Relaxed structures from a DFT study of C2H6 adsorbed on Ru(10-15)

They can include metastable forms and reference structures, such as a clean host or a free molecule. Learned potentials proposed many of the starting structures, and made any amorphous part.

A slab (C2H6Ru80), relaxed in rev-vdW-DF2 with the first 40 atoms held:
88
Lattice="12.5651 0 0 -1.1695 10.7792 0 0 0 25" pbc="T T F"
Ru 6.883 0.747 6
Ru 6.591 3.442 6
Ru 6.299 6.136 6
Ru 6.006 8.831 6
Ru 0.308 0.034 6.134
Ru 0.016 2.728 6.134
Ru -0.276 5.423 6.134
Ru -0.569 8.118 6.134
Ru 4.544 1.856 6.803
Ru 4.252 4.551 6.803
Ru 3.96 7.246 6.803
Ru 3.667 9.941 6.803
Ru 10.535 1.143 6.937
Ru 10.242 3.838 6.937
Ru 9.95 6.533 6.937
Ru 9.657 9.227 6.937
Ru 2.498 0.271 7.607
Ru 2.205 2.966 7.607
Ru 1.913 5.661 7.607
Ru 1.621 8.355 7.607
Ru 8.196 2.252 7.741
Ru 7.903 4.947 7.741
Ru 7.611 7.642 7.741
Ru 7.318 10.337 7.741
Ru 0.159 1.381 8.411
Ru -0.134 4.075 8.411
Ru -0.426 6.77 8.411
Ru -0.718 9.465 8.411
Ru 6.149 0.667 8.544
Ru 5.857 3.362 8.544
Ru 5.564 6.057 8.544
Ru 5.272 8.752 8.544
Ru 10.385 2.49 9.214
Ru 10.092 5.185 9.214
Ru 9.8 7.88 9.214
Ru 9.508 10.574 9.214
Ru 3.81 1.777 9.348
Ru 3.518 4.471 9.348
Ru 3.225 7.166 9.348
Ru 2.933 9.861 9.348
Ru 8.345 0.905 10.011
Ru 8.056 3.601 10.008
Ru 7.764 6.295 10.008
Ru 7.469 8.991 10.012
Ru 1.768 0.192 10.112
Ru 1.475 2.887 10.113
Ru 1.182 5.581 10.112
Ru 0.891 8.274 10.112
Ru 6 2.015 10.795
Ru 5.708 4.71 10.793
Ru 5.415 7.405 10.794
Ru 5.126 10.099 10.798
Ru 11.965 1.298 10.936
Ru 11.675 3.994 10.935
Ru 11.382 6.689 10.935
Ru 11.089 9.383 10.935
Ru 3.927 0.426 11.639
Ru 3.631 3.118 11.647
Ru 3.338 5.817 11.65
Ru 3.05 8.51 11.643
Ru 9.628 2.407 11.744
Ru 9.336 5.103 11.744
Ru 9.043 7.798 11.743
Ru 8.749 10.492 11.743
Ru 1.578 1.532 12.322
Ru 1.287 4.228 12.322
Ru 0.993 6.924 12.323
Ru 0.701 9.619 12.318
Ru 7.549 0.822 12.47
Ru 7.257 3.517 12.468
Ru 6.965 6.21 12.468
Ru 6.67 8.902 12.471
Ru 11.888 2.654 13.081
Ru 11.594 5.348 13.081
Ru 11.306 8.044 13.081
Ru 11.014 10.738 13.081
Ru 5.319 1.958 13.229
Ru 5.028 4.639 13.227
Ru 4.739 7.312 13.227
Ru 4.437 10.021 13.258
H 2.924 9.909 14.956
H 4.497 1.607 15.437
H 4.685 10.2 15.429
C 3.616 10.24 15.765
C 4.425 0.856 16.255
H 3.388 0.896 16.617
H 3.539 9.475 16.552
H 5.094 1.19 17.06

A slab (C2H6Ru80), relaxed in rev-vdW-DF2 with the first 40 atoms held:
88
Lattice="12.5651 0 0 -1.1695 10.7792 0 0 0 25" pbc="T T F"
Ru 6.883 0.747 6
Ru 6.591 3.442 6
Ru 6.299 6.136 6
Ru 6.006 8.831 6
Ru 0.308 0.034 6.134
Ru 0.016 2.728 6.134
Ru -0.276 5.423 6.134
Ru -0.569 8.118 6.134
Ru 4.544 1.856 6.803
Ru 4.252 4.551 6.803
Ru 3.96 7.246 6.803
Ru 3.667 9.941 6.803
Ru 10.535 1.143 6.937
Ru 10.242 3.838 6.937
Ru 9.95 6.533 6.937
Ru 9.657 9.227 6.937
Ru 2.498 0.271 7.607
Ru 2.205 2.966 7.607
Ru 1.913 5.661 7.607
Ru 1.621 8.355 7.607
Ru 8.196 2.252 7.741
Ru 7.903 4.947 7.741
Ru 7.611 7.642 7.741
Ru 7.318 10.337 7.741
Ru 0.159 1.381 8.411
Ru -0.134 4.075 8.411
Ru -0.426 6.77 8.411
Ru -0.718 9.465 8.411
Ru 6.149 0.667 8.544
Ru 5.857 3.362 8.544
Ru 5.564 6.057 8.544
Ru 5.272 8.752 8.544
Ru 10.385 2.49 9.214
Ru 10.092 5.185 9.214
Ru 9.8 7.88 9.214
Ru 9.508 10.574 9.214
Ru 3.81 1.777 9.348
Ru 3.518 4.471 9.348
Ru 3.225 7.166 9.348
Ru 2.933 9.861 9.348
Ru 8.347 0.905 10.006
Ru 8.053 3.601 10.007
Ru 7.762 6.297 10.008
Ru 7.471 8.991 10.008
Ru 1.768 0.193 10.113
Ru 1.474 2.887 10.114
Ru 1.183 5.579 10.116
Ru 0.891 8.274 10.113
Ru 6.003 2.015 10.794
Ru 5.708 4.71 10.795
Ru 5.418 7.405 10.794
Ru 5.126 10.1 10.794
Ru 11.975 1.297 10.941
Ru 11.687 3.997 10.94
Ru 11.39 6.687 10.94
Ru 11.089 9.384 10.937
Ru 3.927 0.425 11.647
Ru 3.634 3.121 11.648
Ru 3.341 5.816 11.649
Ru 3.05 8.512 11.645
Ru 9.622 2.409 11.73
Ru 9.331 5.101 11.727
Ru 9.043 7.797 11.74
Ru 8.75 10.495 11.741
Ru 1.587 1.531 12.321
Ru 1.298 4.227 12.323
Ru 0.997 6.926 12.322
Ru 0.706 9.617 12.319
Ru 7.552 0.822 12.469
Ru 7.258 3.515 12.469
Ru 6.966 6.209 12.47
Ru 6.674 8.905 12.47
Ru 11.884 2.642 13.091
Ru 11.592 5.359 13.102
Ru 11.305 8.063 13.081
Ru 11.018 10.721 13.082
Ru 5.324 1.941 13.229
Ru 5.031 4.636 13.231
Ru 4.737 7.331 13.23
Ru 4.445 10.026 13.23
H 10.332 4.951 14.758
H 12.195 2.865 15.106
H 10.4 2.638 15.403
H -0.526 5.258 15.396
C 11.082 4.717 15.565
C 11.292 3.214 15.694
H 10.638 5.173 16.462
H 11.566 2.915 16.718

A slab (C2H6Ru80), relaxed in rev-vdW-DF2 with the first 40 atoms held:
88
Lattice="12.5651 0 0 -1.1695 10.7792 0 0 0 25" pbc="T T F"
Ru 6.883 0.747 6
Ru 6.591 3.442 6
Ru 6.299 6.136 6
Ru 6.006 8.831 6
Ru 0.308 0.034 6.134
Ru 0.016 2.728 6.134
Ru -0.276 5.423 6.134
Ru -0.569 8.118 6.134
Ru 4.544 1.856 6.803
Ru 4.252 4.551 6.803
Ru 3.96 7.246 6.803
Ru 3.667 9.941 6.803
Ru 10.535 1.143 6.937
Ru 10.242 3.838 6.937
Ru 9.95 6.533 6.937
Ru 9.657 9.227 6.937
Ru 2.498 0.271 7.607
Ru 2.205 2.966 7.607
Ru 1.913 5.661 7.607
Ru 1.621 8.355 7.607
Ru 8.196 2.252 7.741
Ru 7.903 4.947 7.741
Ru 7.611 7.642 7.741
Ru 7.318 10.337 7.741
Ru 0.159 1.381 8.411
Ru -0.134 4.075 8.411
Ru -0.426 6.77 8.411
Ru -0.718 9.465 8.411
Ru 6.149 0.667 8.544
Ru 5.857 3.362 8.544
Ru 5.564 6.057 8.544
Ru 5.272 8.752 8.544
Ru 10.385 2.49 9.214
Ru 10.092 5.185 9.214
Ru 9.8 7.88 9.214
Ru 9.508 10.574 9.214
Ru 3.81 1.777 9.348
Ru 3.518 4.471 9.348
Ru 3.225 7.166 9.348
Ru 2.933 9.861 9.348
Ru 8.346 0.906 10.012
Ru 8.052 3.6 10.011
Ru 7.764 6.296 10.008
Ru 7.472 8.99 10.008
Ru 1.768 0.19 10.112
Ru 1.475 2.887 10.112
Ru 1.182 5.581 10.113
Ru 0.89 8.275 10.112
Ru 6.004 2.014 10.798
Ru 5.708 4.71 10.795
Ru 5.416 7.405 10.793
Ru 5.122 10.1 10.794
Ru 11.967 1.299 10.935
Ru 11.673 3.993 10.936
Ru 11.383 6.689 10.935
Ru 11.09 9.383 10.935
Ru 3.927 0.426 11.643
Ru 3.634 3.121 11.639
Ru 3.338 5.813 11.647
Ru 3.046 8.512 11.65
Ru 9.626 2.408 11.744
Ru 9.335 5.102 11.744
Ru 9.044 7.797 11.744
Ru 8.75 10.493 11.743
Ru 1.579 1.534 12.319
Ru 1.285 4.227 12.322
Ru 0.994 6.923 12.322
Ru 0.701 9.618 12.323
Ru 7.547 0.818 12.471
Ru 7.257 3.517 12.47
Ru 6.965 6.211 12.468
Ru 6.672 8.905 12.467
Ru 11.891 2.653 13.081
Ru 11.595 5.348 13.081
Ru 11.301 8.043 13.081
Ru 11.013 10.739 13.081
Ru 5.026 4.653 13.229
Ru 4.735 7.334 13.227
Ru 4.447 10.007 13.227
Ru 5.312 1.937 13.258
H 3.836 1.843 15.003
H 5.617 2.124 15.406
H 4.281 4.321 15.458
C 4.561 2.172 15.782
C 4.229 3.572 16.279
H 4.512 1.412 16.576
H 3.205 3.623 16.676
H 4.927 3.903 17.06

A slab (C2H6Ru80), relaxed in rev-vdW-DF2 with the first 40 atoms held:
88
Lattice="12.5651 0 0 -1.1695 10.7792 0 0 0 25" pbc="T T F"
Ru 6.883 0.747 6
Ru 6.591 3.442 6
Ru 6.299 6.136 6
Ru 6.006 8.831 6
Ru 0.308 0.034 6.134
Ru 0.016 2.728 6.134
Ru -0.276 5.423 6.134
Ru -0.569 8.118 6.134
Ru 4.544 1.856 6.803
Ru 4.252 4.551 6.803
Ru 3.96 7.246 6.803
Ru 3.667 9.941 6.803
Ru 10.535 1.143 6.937
Ru 10.242 3.838 6.937
Ru 9.95 6.533 6.937
Ru 9.657 9.227 6.937
Ru 2.498 0.271 7.607
Ru 2.205 2.966 7.607
Ru 1.913 5.661 7.607
Ru 1.621 8.355 7.607
Ru 8.196 2.252 7.741
Ru 7.903 4.947 7.741
Ru 7.611 7.642 7.741
Ru 7.318 10.337 7.741
Ru 0.159 1.381 8.411
Ru -0.134 4.075 8.411
Ru -0.426 6.77 8.411
Ru -0.718 9.465 8.411
Ru 6.149 0.667 8.544
Ru 5.857 3.362 8.544
Ru 5.564 6.057 8.544
Ru 5.272 8.752 8.544
Ru 10.385 2.49 9.214
Ru 10.092 5.185 9.214
Ru 9.8 7.88 9.214
Ru 9.508 10.574 9.214
Ru 3.81 1.777 9.348
Ru 3.518 4.471 9.348
Ru 3.225 7.166 9.348
Ru 2.933 9.861 9.348
Ru 8.347 0.905 10.007
Ru 8.055 3.602 10.007
Ru 7.763 6.295 10.008
Ru 7.471 8.99 10.007
Ru 1.767 0.193 10.116
Ru 1.475 2.885 10.113
Ru 1.183 5.578 10.114
Ru 0.891 8.276 10.112
Ru 6.001 2.015 10.795
Ru 5.71 4.71 10.794
Ru 5.418 7.405 10.794
Ru 5.126 10.1 10.794
Ru 11.977 1.302 10.938
Ru 11.682 3.994 10.941
Ru 11.382 6.69 10.937
Ru 11.094 9.382 10.94
Ru 3.926 0.425 11.648
Ru 3.633 3.121 11.649
Ru 3.342 5.816 11.646
Ru 3.05 8.51 11.647
Ru 9.623 2.407 11.728
Ru 9.336 5.101 11.739
Ru 9.042 7.798 11.743
Ru 8.748 10.494 11.734
Ru 1.587 1.532 12.323
Ru 1.289 4.231 12.322
Ru 0.998 6.923 12.319
Ru 0.707 9.617 12.321
Ru 7.551 0.821 12.469
Ru 7.258 3.513 12.469
Ru 6.966 6.21 12.47
Ru 6.675 8.905 12.469
Ru 11.886 2.656 13.106
Ru 11.599 5.369 13.08
Ru 11.308 8.034 13.083
Ru 11.009 10.72 13.081
Ru 5.324 1.941 13.23
Ru 5.029 4.636 13.23
Ru 4.737 7.331 13.23
Ru 4.446 10.026 13.23
H 10.488 2.41 14.942
H 11.439 0.066 15.145
H -0.226 2.542 15.123
C 11.365 2.22 15.599
C 11.438 0.761 16.023
H 11.261 2.909 16.45
H 10.552 0.469 16.605
H 12.34 0.545 16.61

A slab (C2H6Ru80), relaxed in rev-vdW-DF2 with the first 40 atoms held:
88
Lattice="12.5651 0 0 -1.1695 10.7792 0 0 0 25" pbc="T T F"
Ru 6.883 0.747 6
Ru 6.591 3.442 6
Ru 6.299 6.136 6
Ru 6.006 8.831 6
Ru 0.308 0.034 6.134
Ru 0.016 2.728 6.134
Ru -0.276 5.423 6.134
Ru -0.569 8.118 6.134
Ru 4.544 1.856 6.803
Ru 4.252 4.551 6.803
Ru 3.96 7.246 6.803
Ru 3.667 9.941 6.803
Ru 10.535 1.143 6.937
Ru 10.242 3.838 6.937
Ru 9.95 6.533 6.937
Ru 9.657 9.227 6.937
Ru 2.498 0.271 7.607
Ru 2.205 2.966 7.607
Ru 1.913 5.661 7.607
Ru 1.621 8.355 7.607
Ru 8.196 2.252 7.741
Ru 7.903 4.947 7.741
Ru 7.611 7.642 7.741
Ru 7.318 10.337 7.741
Ru 0.159 1.381 8.411
Ru -0.134 4.075 8.411
Ru -0.426 6.77 8.411
Ru -0.718 9.465 8.411
Ru 6.149 0.667 8.544
Ru 5.857 3.362 8.544
Ru 5.564 6.057 8.544
Ru 5.272 8.752 8.544
Ru 10.385 2.49 9.214
Ru 10.092 5.185 9.214
Ru 9.8 7.88 9.214
Ru 9.508 10.574 9.214
Ru 3.81 1.777 9.348
Ru 3.518 4.471 9.348
Ru 3.225 7.166 9.348
Ru 2.933 9.861 9.348
Ru 8.346 0.906 10.012
Ru 8.052 3.6 10.012
Ru 7.764 6.296 10.008
Ru 7.472 8.99 10.008
Ru 1.768 0.19 10.112
Ru 1.475 2.887 10.112
Ru 1.182 5.581 10.113
Ru 0.89 8.275 10.112
Ru 6.005 2.014 10.797
Ru 5.709 4.71 10.795
Ru 5.416 7.405 10.793
Ru 5.122 10.1 10.793
Ru 11.967 1.299 10.935
Ru 11.673 3.993 10.935
Ru 11.383 6.689 10.935
Ru 11.09 9.383 10.935
Ru 3.927 0.425 11.643
Ru 3.634 3.121 11.639
Ru 3.339 5.813 11.647
Ru 3.046 8.512 11.65
Ru 9.626 2.408 11.744
Ru 9.335 5.102 11.744
Ru 9.044 7.797 11.744
Ru 8.75 10.493 11.743
Ru 1.58 1.534 12.319
Ru 1.285 4.227 12.322
Ru 0.994 6.923 12.322
Ru 0.701 9.618 12.323
Ru 7.548 0.817 12.471
Ru 7.258 3.517 12.469
Ru 6.965 6.211 12.468
Ru 6.672 8.905 12.468
Ru 11.891 2.653 13.081
Ru 11.595 5.348 13.081
Ru 11.301 8.043 13.081
Ru 11.013 10.739 13.08
Ru 5.026 4.653 13.229
Ru 4.735 7.334 13.227
Ru 4.446 10.006 13.226
Ru 5.311 1.936 13.257
H 3.889 1.874 15.062
H 5.696 2.089 15.38
H 4.441 4.33 15.515
C 4.661 2.17 15.808
C 4.407 3.576 16.333
H 4.625 1.405 16.597
H 3.411 3.659 16.789
H 5.161 3.876 17.074
